Relaxed point defects in K2Mg2PAs (Pmna)

Each is one defect in a periodic cell, named by the atoms that it adds and removes. Nearby atoms may have rearranged, and its site needn't be the most stable one. Unless it was free, the lattice is the bulk crystal's, which may come from another functional.

One P vacancy (As8K16Mg16P7, charge -3, atomic moments summing to 0.8 μB), relaxed in r2SCAN:
47
Lattice="6.3598 -7.6693 0 -6.3598 -7.6693 0 0 0 -12.7149" pbc="T T T"
Mg -4.946 -7.467 -12.628
Mg 4.937 -7.467 -12.641
K -0.008 -2.659 -11.151
K -0.006 -10.546 -11.141
As -3.183 -9.126 -11.145
As 3.193 -9.123 -11.149
P -0.004 -6.305 -11.111
K -3.062 -4.909 -11.102
K 3.053 -4.893 -11.112
Mg -4.923 -7.462 -9.596
Mg 4.929 -7.425 -9.621
Mg -1.624 -7.697 -9.528
Mg 1.631 -7.689 -9.532
K -3.198 -10.467 -7.994
K 3.192 -10.454 -7.997
K -0.001 -5.016 -7.969
As -0.001 -9.15 -7.922
P -3.142 -6.319 -7.895
P 3.133 -6.304 -7.894
As 0.001 -1.623 -7.871
K 0.016 -12.524 -7.839
Mg -4.745 -7.748 -6.392
Mg 4.738 -7.738 -6.404
Mg -1.614 -7.692 -6.339
Mg 1.606 -7.685 -6.341
As -0.005 -13.904 -4.788
P -3.164 -9.099 -4.75
P 3.158 -9.095 -4.758
As -0.007 -6.224 -4.78
K -3.176 -4.922 -4.809
K 3.165 -4.917 -4.81
K -0.008 -10.398 -4.733
K -0.013 -2.814 -4.75
Mg -4.785 -7.738 -3.155
Mg -1.588 -7.678 -3.189
Mg 1.577 -7.679 -3.194
Mg 4.771 -7.735 -3.16
K 0.003 -12.479 -1.686
P -0.009 -1.51 -1.693
K -3.212 -10.391 -1.564
K 3.195 -10.392 -1.563
P -0.002 -9.052 -1.62
As -3.156 -6.2 -1.63
As 3.141 -6.191 -1.64
K -0.003 -4.921 -1.576
Mg -1.582 -7.693 -0.008
Mg 1.583 -7.691 -0.007

One P vacancy (As8K16Mg16P7, charge -1, atomic moments summing to 0.7 μB), relaxed in r2SCAN:
47
Lattice="6.3598 -7.6693 0 -6.3598 -7.6693 0 0 0 -12.7149" pbc="T T T"
Mg 4.896 -7.689 -12.709
K -0.01 -10.363 -11.157
K 0.004 -2.78 -11.154
As -3.235 -9.083 -11.145
As 3.18 -9.128 -11.15
P -0.001 -6.281 -11.107
K 3.233 -4.963 -11.093
K -3.169 -4.924 -11.1
Mg -1.625 -7.656 -9.528
Mg 1.608 -7.669 -9.536
Mg 4.868 -7.697 -9.546
Mg -4.902 -7.614 -9.536
K -3.184 -10.451 -7.956
K 3.152 -10.477 -7.96
P 3.201 -6.31 -7.964
K 0.004 -4.985 -7.979
K -0.005 -12.557 -7.874
As -0.006 -9.123 -7.926
P -3.195 -6.304 -7.934
As 0.002 -1.605 -7.864
Mg -4.742 -7.718 -6.362
Mg -1.621 -7.667 -6.35
Mg 1.624 -7.665 -6.358
Mg 4.745 -7.718 -6.37
As -0.002 -13.879 -4.787
P -3.161 -9.071 -4.752
P 3.16 -9.061 -4.753
As 0.006 -6.181 -4.786
K -3.181 -4.889 -4.805
K 3.194 -4.891 -4.802
K -0.005 -10.37 -4.736
K -0.01 -2.778 -4.743
Mg -4.776 -7.708 -3.181
Mg -1.59 -7.653 -3.186
Mg 1.59 -7.653 -3.182
Mg 4.778 -7.707 -3.177
K 0.003 -12.487 -1.674
P 0 -1.489 -1.684
K -3.19 -10.376 -1.59
K 3.158 -10.4 -1.599
P -0.005 -9.012 -1.614
As -3.195 -6.186 -1.601
As 3.203 -6.188 -1.573
K 0.006 -4.899 -1.567
Mg 1.568 -7.656 -0.004
Mg -4.93 -7.609 -0.001
Mg -1.585 -7.643 -0.01

One P vacancy (As8K16Mg16P7, charge -2, atomic moments summing to 1.1 μB), relaxed in r2SCAN:
47
Lattice="6.3598 -7.6693 0 -6.3598 -7.6693 0 0 0 -12.7149" pbc="T T T"
Mg -4.9 -7.561 -12.617
Mg 4.893 -7.55 -12.618
K -0.008 -2.724 -11.155
K -0.006 -10.5 -11.147
As -3.154 -9.174 -11.146
As 3.161 -9.171 -11.149
P -0.003 -6.308 -11.109
K -3.076 -4.92 -11.101
K 3.074 -4.913 -11.102
Mg -4.867 -7.558 -9.629
Mg 4.868 -7.546 -9.637
Mg -1.615 -7.697 -9.532
Mg 1.616 -7.696 -9.535
K -3.186 -10.461 -7.978
K 3.176 -10.459 -7.981
K 0.001 -4.988 -7.978
K 0.003 -12.579 -7.924
As -0.002 -9.151 -7.911
P -3.157 -6.311 -7.924
P 3.147 -6.306 -7.924
As -0.002 -1.551 -7.907
Mg -4.74 -7.713 -6.386
Mg 4.733 -7.71 -6.39
Mg -1.618 -7.675 -6.348
Mg 1.611 -7.673 -6.347
As -0.005 -13.881 -4.787
P -3.173 -9.078 -4.753
P 3.169 -9.076 -4.754
As -0.006 -6.182 -4.784
K -3.182 -4.902 -4.805
K 3.178 -4.904 -4.807
K -0.007 -10.393 -4.735
K -0.008 -2.755 -4.746
Mg -4.777 -7.703 -3.156
Mg -1.591 -7.661 -3.187
Mg 1.582 -7.661 -3.191
Mg 4.768 -7.701 -3.156
K 0.002 -12.507 -1.623
K -3.193 -10.385 -1.577
K 3.178 -10.385 -1.577
P -0.003 -9.041 -1.633
As -3.167 -6.191 -1.604
As 3.152 -6.186 -1.612
K -0.003 -4.904 -1.566
P -0.004 -1.44 -1.644
Mg -1.576 -7.691 -0.005
Mg 1.574 -7.69 -0.005

One P vacancy (As8K16Mg16P7, charge -4, atomic moments summing to 0.4 μB), relaxed in r2SCAN:
47
Lattice="6.3598 -7.6693 0 -6.3598 -7.6693 0 0 0 -12.7149" pbc="T T T"
Mg -1.592 -7.725 -12.713
Mg 4.935 -7.49 -12.632
Mg -4.921 -7.209 -12.48
As 3.147 -9.174 -11.161
K 0.064 -2.571 -11.155
K 0.013 -10.723 -11.107
As -3.146 -9.169 -11.149
P 0.015 -6.327 -11.114
K 3.036 -4.93 -11.126
K -2.849 -4.792 -11.124
Mg 4.941 -7.402 -9.672
Mg -4.888 -7.171 -9.65
Mg -1.64 -7.711 -9.537
Mg 1.628 -7.724 -9.543
K 3.17 -10.491 -8.013
K -3.231 -10.429 -8.03
K 0.011 -5.026 -7.97
As -0.004 -9.162 -7.912
P 3.111 -6.318 -7.892
As -0.012 -1.594 -7.886
K -0.095 -12.504 -7.802
P -3.081 -6.306 -7.833
Mg 4.725 -7.756 -6.419
Mg -4.738 -7.74 -6.408
Mg -1.6 -7.709 -6.319
Mg 1.6 -7.697 -6.344
As -0.013 -13.919 -4.782
P 3.144 -9.117 -4.771
As 0.003 -6.231 -4.774
K -3.16 -4.94 -4.805
K 3.156 -4.938 -4.811
K -0.009 -2.812 -4.764
K -0.01 -10.417 -4.728
P -3.176 -9.121 -4.748
Mg 4.756 -7.764 -3.164
Mg -1.59 -7.691 -3.195
Mg 1.571 -7.696 -3.201
Mg -4.796 -7.746 -3.118
K -0.052 -12.475 -1.688
As -3.129 -6.202 -1.658
As 3.124 -6.215 -1.651
P -0.047 -1.535 -1.713
K 3.171 -10.427 -1.572
P -0.011 -9.073 -1.643
K 0.003 -4.938 -1.576
K -3.25 -10.369 -1.533
Mg 1.569 -7.737 -0.008

One As vacancy (As7K16Mg16P8, charge +3), relaxed in r2SCAN:
47
Lattice="6.3598 -7.6693 0 -6.3598 -7.6693 0 0 0 -12.7149" pbc="T T T"
K -0.001 -10.509 -11.355
K -3.262 -4.892 -11.186
K 3.27 -4.896 -11.187
K -0.003 -2.828 -11.171
P -0.002 -13.986 -11.098
As -3.131 -9.191 -11.101
As 3.134 -9.19 -11.103
P 0 -6.324 -11.076
Mg -1.777 -7.466 -9.723
Mg 1.776 -7.469 -9.725
Mg -4.804 -7.731 -9.55
Mg 4.802 -7.732 -9.551
K 0.001 -12.73 -7.996
P -3.166 -6.317 -7.969
P 3.162 -6.323 -7.968
K 0.001 -4.908 -7.982
K -3.34 -10.516 -7.911
K 3.335 -10.512 -7.913
As 0 -1.51 -7.932
Mg -4.781 -7.714 -6.35
Mg 4.781 -7.714 -6.351
Mg -1.83 -7.442 -6.17
Mg 1.827 -7.444 -6.168
As -0.003 -13.856 -4.805
P -3.148 -9.075 -4.788
P 3.153 -9.072 -4.788
As -0.001 -6.221 -4.827
K -3.249 -4.81 -4.694
K 3.254 -4.809 -4.693
K -0.002 -2.757 -4.723
K -0.003 -10.403 -4.596
Mg -4.771 -7.669 -3.176
Mg 4.771 -7.67 -3.174
Mg -1.593 -7.704 -3.14
Mg 1.593 -7.704 -3.139
K 0.003 -12.594 -1.578
K -3.21 -10.413 -1.613
K 3.203 -10.413 -1.612
P 0 -9.083 -1.61
As -3.167 -6.208 -1.575
As 3.165 -6.206 -1.575
K 0.003 -4.879 -1.564
P 0.003 -1.393 -1.613
Mg -4.808 -7.679 -0.011
Mg -1.557 -7.707 -0.043
Mg 1.557 -7.708 -0.044
Mg 4.808 -7.679 -0.013

One As vacancy (As7K16Mg16P8, charge -3, atomic moments summing to 0.8 μB), relaxed in r2SCAN:
47
Lattice="6.3598 -7.6693 0 -6.3598 -7.6693 0 0 0 -12.7149" pbc="T T T"
Mg -1.552 -7.601 -12.691
Mg 1.551 -7.608 -12.683
K -0.012 -10.54 -11.287
As 3.209 -9.151 -11.207
As -3.209 -9.141 -11.209
P -0.003 -6.176 -11.176
K -0.002 -2.742 -11.157
P -0.003 -13.974 -11.114
K -3.149 -4.965 -11.031
K 3.155 -4.967 -11.023
Mg -1.435 -7.895 -9.463
Mg 1.425 -7.915 -9.45
Mg -4.741 -7.664 -9.543
Mg 4.729 -7.668 -9.538
K 0.003 -12.515 -7.983
P -3.173 -6.335 -7.967
P 3.155 -6.338 -7.962
K 0.005 -5.06 -7.978
K -3.269 -10.505 -7.924
K 3.264 -10.518 -7.924
As -0.002 -1.491 -7.933
Mg -1.455 -7.879 -6.445
Mg 1.456 -7.883 -6.444
Mg -4.699 -7.656 -6.356
Mg 4.692 -7.657 -6.357
K -3.157 -4.877 -4.872
K 3.167 -4.875 -4.871
As -0.001 -13.857 -4.781
P -3.201 -9.022 -4.699
P 3.211 -9.029 -4.693
As 0.004 -6.04 -4.704
K -0.002 -2.649 -4.729
K -0.002 -10.456 -4.641
Mg -4.773 -7.642 -3.17
Mg -1.579 -7.588 -3.212
Mg 1.585 -7.591 -3.211
Mg 4.778 -7.643 -3.165
K 0.004 -12.542 -1.568
K 3.183 -10.354 -1.631
K -3.181 -10.348 -1.632
P 0.003 -8.994 -1.609
As -3.199 -6.128 -1.573
As 3.199 -6.131 -1.568
K 0.007 -4.792 -1.553
P 0.004 -1.334 -1.608
Mg -4.813 -7.655 -0.015
Mg 4.813 -7.661 -0.013

One As vacancy (As7K16Mg16P8, charge -1, atomic moments summing to 0.8 μB), relaxed in r2SCAN:
47
Lattice="6.3598 -7.6693 0 -6.3598 -7.6693 0 0 0 -12.7149" pbc="T T T"
Mg 1.549 -7.628 -12.71
K -0.001 -10.518 -11.263
As -3.153 -9.159 -11.164
P -0.004 -6.184 -11.183
K -0.007 -2.769 -11.155
P 0.003 -14.011 -11.113
As 3.149 -9.156 -11.147
K -3.174 -4.969 -11.059
K 3.199 -4.954 -11.066
Mg -4.737 -7.71 -9.545
Mg -1.448 -7.73 -9.524
Mg 1.472 -7.678 -9.522
Mg 4.747 -7.701 -9.541
K 0.004 -12.713 -7.982
P -3.129 -6.37 -7.967
P 3.161 -6.341 -7.967
K -0.01 -4.951 -7.978
K -3.148 -10.471 -7.921
K 3.086 -10.43 -7.92
As -0.003 -1.508 -7.932
Mg -4.699 -7.697 -6.353
Mg -1.481 -7.717 -6.369
Mg 1.492 -7.657 -6.379
Mg 4.707 -7.686 -6.359
As 0.002 -13.892 -4.783
P 3.142 -9.035 -4.758
K -3.178 -4.89 -4.837
K 3.201 -4.87 -4.831
K -0.003 -10.438 -4.659
P -3.155 -9.038 -4.731
As -0.002 -6.056 -4.708
K -0.008 -2.683 -4.741
Mg -4.769 -7.67 -3.176
Mg 4.764 -7.67 -3.18
Mg -1.585 -7.614 -3.183
Mg 1.578 -7.613 -3.188
K 0.001 -12.577 -1.571
K -3.174 -10.38 -1.624
K 3.161 -10.375 -1.624
P 0.001 -9.019 -1.611
As -3.203 -6.159 -1.571
As 3.2 -6.166 -1.572
K 0.004 -4.824 -1.555
P -0.006 -1.384 -1.61
Mg -4.804 -7.684 -0.006
Mg 4.801 -7.685 -0.003
Mg -1.554 -7.627 0

One As vacancy (As7K16Mg16P8, charge -2, atomic moments summing to 1.1 μB), relaxed in r2SCAN:
47
Lattice="6.3598 -7.6693 0 -6.3598 -7.6693 0 0 0 -12.7149" pbc="T T T"
Mg -1.556 -7.632 -12.695
Mg 1.557 -7.635 -12.69
K -0.008 -10.495 -11.208
As -3.194 -9.151 -11.178
As 3.194 -9.154 -11.176
K -0.004 -2.763 -11.155
P -0.003 -13.981 -11.126
P -0.002 -6.24 -11.142
K -3.169 -4.966 -11.048
K 3.175 -4.967 -11.044
Mg -4.75 -7.666 -9.54
Mg 4.741 -7.667 -9.536
Mg -1.486 -7.792 -9.44
Mg 1.476 -7.805 -9.43
K 0.007 -12.579 -7.975
P -3.205 -6.284 -7.968
P 3.19 -6.286 -7.963
K 0.005 -4.997 -7.98
K -3.246 -10.49 -7.923
K 3.24 -10.5 -7.921
As -0.001 -1.485 -7.933
Mg -1.508 -7.786 -6.467
Mg 1.511 -7.797 -6.464
Mg -4.71 -7.655 -6.358
Mg 4.707 -7.655 -6.358
K -3.174 -4.883 -4.857
K 3.183 -4.883 -4.857
As 0 -13.862 -4.765
As 0.002 -6.113 -4.753
K -0.004 -10.421 -4.71
P -3.19 -9.03 -4.726
P 3.2 -9.036 -4.718
K -0.003 -2.682 -4.74
Mg -4.771 -7.659 -3.173
Mg 4.775 -7.659 -3.169
Mg -1.586 -7.619 -3.208
Mg 1.591 -7.621 -3.207
K 0.004 -12.543 -1.567
K -3.176 -10.366 -1.628
K 3.171 -10.366 -1.627
P 0.002 -9.015 -1.611
As -3.192 -6.149 -1.572
As 3.191 -6.149 -1.569
K 0.004 -4.844 -1.56
P 0.004 -1.377 -1.607
Mg -4.807 -7.673 -0.009
Mg 4.807 -7.675 -0.009

One As vacancy (As7K16Mg16P8, charge -4, atomic moments summing to 0.4 μB), relaxed in r2SCAN:
47
Lattice="6.3598 -7.6693 0 -6.3598 -7.6693 0 0 0 -12.7149" pbc="T T T"
Mg -1.556 -7.6 -12.679
Mg 1.558 -7.595 -12.673
K 0.036 -10.542 -11.3
As -3.253 -9.143 -11.259
As 3.222 -9.132 -11.204
P 0.005 -6.191 -11.171
K -0.017 -2.728 -11.158
P 0.002 -13.957 -11.124
K -3.125 -4.99 -11.001
K 3.169 -4.95 -11.023
Mg -4.735 -7.649 -9.534
Mg 4.74 -7.629 -9.529
Mg -1.462 -8.119 -9.395
Mg 1.423 -7.912 -9.409
K -0.018 -12.359 -7.974
K -3.459 -10.64 -7.962
P -3.196 -6.311 -7.97
P 3.217 -6.276 -7.96
K -0.077 -5.134 -7.974
K 3.27 -10.471 -7.912
As -0.022 -1.479 -7.932
Mg -1.465 -8.178 -6.556
Mg 1.463 -7.861 -6.463
Mg -4.679 -7.65 -6.366
Mg 4.709 -7.614 -6.359
K -3.123 -4.92 -4.908
K 3.199 -4.829 -4.881
As 0.014 -13.84 -4.765
P -3.24 -9.026 -4.656
P 3.23 -9.007 -4.686
As 0.034 -6.034 -4.696
K -0.009 -2.633 -4.723
K 0.082 -10.467 -4.615
Mg -4.777 -7.627 -3.157
Mg -1.575 -7.59 -3.245
Mg 1.6 -7.566 -3.214
Mg 4.785 -7.623 -3.162
K 0.007 -12.52 -1.565
K -3.202 -10.332 -1.638
K 3.194 -10.329 -1.627
P 0.01 -8.981 -1.611
As -3.188 -6.103 -1.572
As 3.21 -6.11 -1.559
P -0.012 -1.324 -1.606
K 0.007 -4.795 -1.549
Mg -4.822 -7.639 -0.027
Mg 4.815 -7.647 -0.007

One interstitial P atom (As8K16Mg16P9, charge +1), loosely relaxed in r2SCAN:
49
Lattice="6.3598 -7.6693 0 -6.3598 -7.6693 0 0 0 -12.7149" pbc="T T T"
K 2.967 -4.875 -11.363
As 3.146 -9.276 -11.241
As -3.209 -9.113 -11.167
P -0.009 -6.303 -11.209
K 0.023 -2.865 -11.24
P -0.187 -14.021 -11.082
K -0.107 -10.546 -11.068
K -3.18 -4.988 -11.142
Mg 1.59 -7.707 -9.714
Mg 4.802 -8.016 -9.622
Mg -1.58 -7.637 -9.596
Mg -4.794 -7.646 -9.509
P -1.234 -13.061 -9.248
P 3.31 -6.362 -8.252
K -3.011 -10.52 -8.07
K 0.068 -5.01 -8.05
K 3.343 -10.449 -7.968
As 0.084 -9.017 -7.986
P -3.132 -6.293 -7.994
As 0.077 -1.592 -7.97
K 0.781 -12.108 -7.293
Mg 4.853 -7.645 -6.474
Mg -4.686 -7.711 -6.401
Mg -1.586 -7.65 -6.397
Mg 1.634 -7.748 -6.334
As 0.016 -13.887 -4.796
P -3.143 -9.056 -4.794
P 3.22 -9.067 -4.842
As 0.051 -6.175 -4.831
K -3.086 -4.902 -4.753
K 3.211 -4.882 -4.842
K 0.034 -2.732 -4.794
K -0.056 -10.355 -4.663
Mg -4.762 -7.684 -3.216
Mg -1.583 -7.675 -3.21
Mg 1.601 -7.687 -3.228
Mg 4.773 -7.687 -3.238
K -3.17 -10.412 -1.688
K 3.145 -10.439 -1.691
P -0.019 -9.084 -1.663
As 3.159 -6.219 -1.654
K -0.027 -12.58 -1.591
As -3.21 -6.195 -1.597
K -0.011 -4.898 -1.624
P -0.006 -1.386 -1.616
Mg -4.766 -7.76 -0.065
Mg 1.515 -7.724 -0.087
Mg 4.705 -7.727 -0.082
Mg -1.566 -7.698 -0.045

One interstitial P atom (As8K16Mg16P9, charge +3), loosely relaxed in r2SCAN:
49
Lattice="6.3598 -7.6693 0 -6.3598 -7.6693 0 0 0 -12.7149" pbc="T T T"
Mg 1.549 -7.572 -12.708
P 1.512 -12.874 -12.556
Mg -1.538 -7.698 -12.584
P 0.191 -13.987 -11.315
K 0.078 -10.402 -11.151
As -3.145 -9.209 -11.117
As 3.236 -9.018 -11.149
P 0.002 -6.265 -11.09
K 3.183 -4.951 -11.098
K 0.062 -2.813 -11.124
K -2.659 -4.597 -10.589
Mg -4.627 -7.742 -9.478
Mg -1.553 -7.659 -9.494
Mg 1.586 -7.629 -9.514
Mg 4.664 -7.755 -9.407
K 0.011 -12.612 -7.976
P 3.188 -6.257 -7.951
As 0.011 -1.444 -7.978
K -3.148 -10.486 -7.884
As 0.01 -9.137 -7.932
P -3.182 -6.28 -7.938
K 0.056 -4.915 -7.914
K 3.121 -10.435 -7.784
Mg -1.633 -7.651 -6.362
Mg -4.744 -7.637 -6.35
Mg 1.61 -7.638 -6.343
Mg 4.722 -7.649 -6.338
K 0.034 -10.375 -4.864
As -0.012 -13.853 -4.792
As -0.051 -6.155 -4.759
K -3.198 -4.868 -4.794
K 3.129 -4.851 -4.819
K -0.062 -2.746 -4.774
P -3.204 -9.015 -4.706
P 3.144 -9.036 -4.747
Mg -1.517 -7.767 -3.283
Mg -4.909 -7.743 -3.223
Mg 4.717 -7.673 -3.207
Mg 1.576 -7.628 -3.182
K -0.433 -12.214 -2.051
K -3.242 -10.433 -1.642
K 3.034 -10.391 -1.552
P -0.072 -8.921 -1.575
As 3.168 -6.167 -1.582
K -0.028 -4.88 -1.556
P -0.045 -1.466 -1.637
As -3.435 -6.142 -1.371
Mg 4.758 -7.726 -0.144
Mg -4.81 -8.001 -0.026

One interstitial P atom (As8K16Mg16P9, charge -1), relaxed in r2SCAN:
49
Lattice="6.3598 -7.6693 0 -6.3598 -7.6693 0 0 0 -12.7149" pbc="T T T"
Mg -4.787 -7.711 -12.659
Mg 4.794 -7.712 -12.659
Mg -1.552 -7.721 -12.488
Mg 1.562 -7.719 -12.487
P 0.002 -13.974 -11.09
K -3.207 -4.891 -11.14
K 3.219 -4.893 -11.139
K 0 -2.746 -11.074
As -3.239 -9.127 -10.962
As 3.247 -9.127 -10.961
P 0.003 -6.152 -11.015
K -0.01 -10.69 -10.562
Mg -4.785 -7.629 -9.48
Mg -1.611 -7.558 -9.47
Mg 1.617 -7.559 -9.47
Mg 4.791 -7.628 -9.479
K 0.009 -12.676 -7.928
K -3.232 -10.4 -7.866
K 3.229 -10.4 -7.866
As 0.004 -8.994 -7.901
P -3.219 -6.163 -7.923
P 3.223 -6.161 -7.922
K 0.007 -4.85 -7.938
As 0.003 -1.421 -7.887
Mg -4.756 -7.614 -6.332
Mg -1.644 -7.554 -6.344
Mg 1.65 -7.555 -6.343
Mg 4.761 -7.612 -6.333
K -0.007 -10.626 -5.247
P -3.242 -9.013 -4.847
P 3.249 -9.012 -4.846
As 0.002 -6.047 -4.795
As 0.003 -13.867 -4.714
K -3.208 -4.811 -4.652
K -0.002 -2.657 -4.735
K 3.217 -4.814 -4.65
Mg -1.585 -7.725 -3.321
Mg 1.588 -7.728 -3.321
Mg -4.754 -7.705 -3.15
Mg 4.76 -7.705 -3.15
P -0.002 -9.537 -2.623
K -2.977 -10.348 -1.556
K 2.978 -10.349 -1.558
P 0.005 -1.404 -1.563
K 0.008 -12.589 -1.528
As -3.07 -6.328 -1.534
As 3.075 -6.33 -1.534
K 0.005 -4.873 -1.52
P 0.007 -9.548 -0.47

One interstitial P atom (As8K16Mg16P9, charge -3), loosely relaxed in r2SCAN:
49
Lattice="6.3598 -7.6693 0 -6.3598 -7.6693 0 0 0 -12.7149" pbc="T T T"
Mg -4.932 -7.625 -12.709
P 0.009 -13.232 -12.246
K 0.034 -10.305 -11.159
As -3.127 -9.056 -11.17
As 3.19 -9.043 -11.168
K 0.027 -2.813 -11.19
P 0.024 -6.224 -11.143
K -3.342 -4.946 -11.137
K 3.415 -4.948 -11.141
P 0.044 -13.268 -10.1
Mg -4.882 -7.65 -9.568
Mg -1.57 -7.64 -9.56
Mg 1.628 -7.627 -9.562
Mg 4.95 -7.635 -9.566
K -3.085 -10.502 -8.086
K 3.151 -10.493 -8.083
K 0.032 -5.009 -7.998
As 0.032 -9.094 -7.935
P -3.131 -6.354 -7.896
P 3.192 -6.357 -7.899
As 0.036 -1.656 -7.875
K 0.053 -12.363 -7.467
Mg -4.706 -7.802 -6.396
Mg 4.772 -7.797 -6.401
Mg -1.58 -7.683 -6.376
Mg 1.643 -7.684 -6.379
As 0.031 -14.022 -4.807
K 0.031 -10.287 -4.778
P -3.094 -9.157 -4.775
P 3.161 -9.155 -4.779
As 0.031 -6.192 -4.825
K -3.11 -4.933 -4.834
K 3.179 -4.939 -4.842
K 0.027 -2.822 -4.745
Mg -4.738 -7.792 -3.183
Mg 4.798 -7.799 -3.186
Mg -1.548 -7.674 -3.219
Mg 1.612 -7.668 -3.221
K 0.015 -12.271 -2.16
P 0.035 -8.989 -1.659
As -3.123 -6.235 -1.7
As 3.185 -6.228 -1.702
P 0.026 -1.543 -1.698
K 0.029 -4.925 -1.611
K -3.108 -10.418 -1.514
K 3.14 -10.431 -1.517
Mg -1.533 -7.63 -0.033
Mg 1.593 -7.626 -0.033
Mg 4.983 -7.635 -0.002

One interstitial P atom (As8K16Mg16P9, charge +2, atomic moments summing to 0.5 μB), loosely relaxed in r2SCAN:
49
Lattice="6.3598 -7.6693 0 -6.3598 -7.6693 0 0 0 -12.7149" pbc="T T T"
K 2.681 -4.663 -11.618
As 3.169 -9.268 -11.21
As -3.219 -9.064 -11.16
P 0.007 -6.314 -11.172
K -0.048 -2.844 -11.222
K -0.081 -10.485 -11.126
K -3.167 -4.995 -11.121
P -0.174 -13.988 -10.936
Mg 1.616 -7.716 -9.693
P -1.564 -12.948 -9.574
Mg 4.802 -8.04 -9.572
Mg -1.558 -7.631 -9.569
Mg -4.729 -7.713 -9.452
P 3.418 -6.324 -8.205
K -3.032 -10.482 -8.011
As 0.106 -9.06 -7.98
P -3.126 -6.307 -7.969
K 0.057 -4.994 -8.025
K 3.286 -10.508 -7.92
As 0.079 -1.596 -7.935
K 0.558 -12.331 -7.537
Mg -4.657 -7.721 -6.359
Mg -1.576 -7.668 -6.38
Mg 4.893 -7.726 -6.376
Mg 1.586 -7.778 -6.287
As 0.045 -13.882 -4.795
P -3.119 -9.075 -4.781
P 3.238 -9.041 -4.834
As 0.061 -6.182 -4.822
K -3.096 -4.893 -4.784
K 3.233 -4.897 -4.833
K -0.015 -10.405 -4.677
K 0.066 -2.762 -4.747
Mg -4.734 -7.68 -3.223
Mg -1.558 -7.678 -3.213
Mg 1.618 -7.679 -3.206
Mg 4.801 -7.667 -3.214
K -3.107 -10.409 -1.757
K 3.172 -10.431 -1.681
K 0.017 -12.569 -1.59
P 0.006 -9.077 -1.649
As -3.182 -6.185 -1.602
As 3.197 -6.216 -1.634
K -0.014 -4.895 -1.642
P 0.01 -1.374 -1.595
Mg -4.699 -7.784 -0.14
Mg 1.543 -7.724 -0.069
Mg 4.713 -7.725 -0.053
Mg -1.538 -7.673 -0.048

One interstitial P atom (As8K16Mg16P9, charge -2, atomic moments summing to 0.3 μB), loosely relaxed in r2SCAN:
49
Lattice="6.3598 -7.6693 0 -6.3598 -7.6693 0 0 0 -12.7149" pbc="T T T"
P 0.031 -13.313 -12.232
K 0.033 -10.345 -11.172
As -3.181 -9.04 -11.169
As 3.249 -9.028 -11.171
K 0.025 -2.777 -11.18
P 0.025 -6.238 -11.137
K -3.354 -4.957 -11.143
K 3.422 -4.955 -11.148
P 0.029 -13.337 -10.083
Mg -1.577 -7.63 -9.558
Mg 1.638 -7.623 -9.56
Mg -4.83 -7.63 -9.497
Mg 4.89 -7.625 -9.493
K -3.103 -10.508 -8.071
K 3.168 -10.503 -8.069
As 0.034 -9.108 -7.958
K 0.034 -5.001 -7.982
P -3.121 -6.332 -7.887
P 3.18 -6.332 -7.888
As 0.032 -1.635 -7.88
K 0.054 -12.37 -7.458
Mg -4.695 -7.783 -6.381
Mg 4.757 -7.779 -6.382
Mg -1.58 -7.689 -6.377
Mg 1.642 -7.69 -6.376
As 0.029 -14.005 -4.801
K 0.028 -10.297 -4.774
P -3.101 -9.152 -4.777
P 3.165 -9.155 -4.78
As 0.029 -6.213 -4.817
K -3.106 -4.932 -4.831
K 3.173 -4.934 -4.839
K 0.025 -2.811 -4.756
Mg -4.729 -7.775 -3.201
Mg 4.786 -7.778 -3.203
Mg -1.55 -7.677 -3.215
Mg 1.611 -7.676 -3.218
K 0.018 -12.298 -2.143
As -3.118 -6.219 -1.707
As 3.176 -6.214 -1.711
P 0.027 -1.536 -1.712
P 0.033 -8.997 -1.639
K 0.031 -4.921 -1.615
K -3.115 -10.426 -1.539
K 3.159 -10.428 -1.538
Mg -4.867 -7.636 -0.089
Mg 4.927 -7.632 -0.096
Mg -1.541 -7.622 -0.034
Mg 1.601 -7.616 -0.035

One interstitial As atom (As9K16Mg16P8, charge +1), loosely relaxed in r2SCAN:
49
Lattice="6.3598 -7.6693 0 -6.3598 -7.6693 0 0 0 -12.7149" pbc="T T T"
Mg -4.82 -7.747 -12.686
Mg 1.558 -7.455 -12.652
Mg -1.607 -7.677 -12.58
As 3.029 -9.164 -11.155
K -3.316 -4.929 -11.171
P -0.053 -14.056 -11.106
As -3.22 -9.198 -11.079
K 3.178 -4.946 -11.054
K -0.051 -2.814 -11.142
P -0.047 -6.251 -11.048
K -0.229 -10.601 -10.885
Mg -4.801 -7.707 -9.524
Mg -1.655 -7.674 -9.486
Mg 1.482 -7.67 -9.482
Mg 4.795 -7.617 -9.485
P 3.147 -6.327 -7.978
K -0.045 -4.947 -7.961
K -0.005 -12.633 -7.922
K -3.215 -10.491 -7.885
K 3.132 -10.463 -7.911
As -0.041 -9.167 -7.875
P -3.231 -6.299 -7.948
As -0.055 -1.52 -7.937
Mg -4.762 -7.697 -6.36
Mg -1.639 -7.679 -6.345
Mg 1.593 -7.678 -6.326
Mg 4.713 -7.689 -6.348
K -3.275 -4.954 -4.963
As -0.01 -13.877 -4.776
P 3.163 -9.046 -4.771
K 3.19 -4.907 -4.759
K 0.098 -2.724 -4.81
K -0.009 -10.407 -4.678
P -3.167 -9.067 -4.742
As -0.005 -6.173 -4.737
Mg -4.767 -7.699 -3.17
Mg 4.777 -7.673 -3.165
Mg -1.623 -7.601 -3.229
Mg 1.658 -7.724 -3.103
K -2.326 -3.295 -2.435
K -3.164 -10.375 -1.585
As 3.204 -6.149 -1.552
P 0.03 -1.402 -1.607
K 0.034 -12.633 -1.496
As -3.144 -6.322 -1.542
K 0.132 -4.949 -1.495
P 0.006 -8.974 -1.433
As 1.852 -10.17 -0.492
Mg 4.758 -7.75 -0.041
